Relaxed crystal structures

BeB2C2 (P63/mmc), relaxed in r2SCAN:
{"group": "P6_3/mmc", "cell": {"a": 5.415, "c": 6.148}, "sites": [["Be", "4f", "1/3", "2/3", 0.0454], ["B", "2b", 0, 0, 0.25], ["B", "6h", 0.5011, 0.0022, 0.25], ["C", "2d", "1/3", "2/3", 0.75], ["C", "6h", 0.17, 0.34, 0.25]]}

BeB2C2 (Pbcm), relaxed in r2SCAN:
{"group": "Pbcm", "cell": {"a": 4.688, "b": 6.176, "c": 5.404}, "sites": [["Be", "4d", 0.3428, 0.0641, 0.25], ["B", "4d", 1.0119, 0.2704, 0.25], ["B", "4c", 0.5198, 0.25, 0], ["C", "4d", 0.6792, 0.2691, 0.25], ["C", "4c", 0.183, 0.25, 0]]}

Be(CN)2 (P-43m), relaxed in r2SCAN:
{"group": "P-43m", "cell": {"a": 5.331}, "sites": [["Be", "1a", 0, 0, 0], ["Be", "1b", 0.5, 0.5, 0.5], ["C", "4e", 0.1926, 0.1926, 0.1926], ["N", "4e", 0.3174, 0.3174, 0.3174]]}
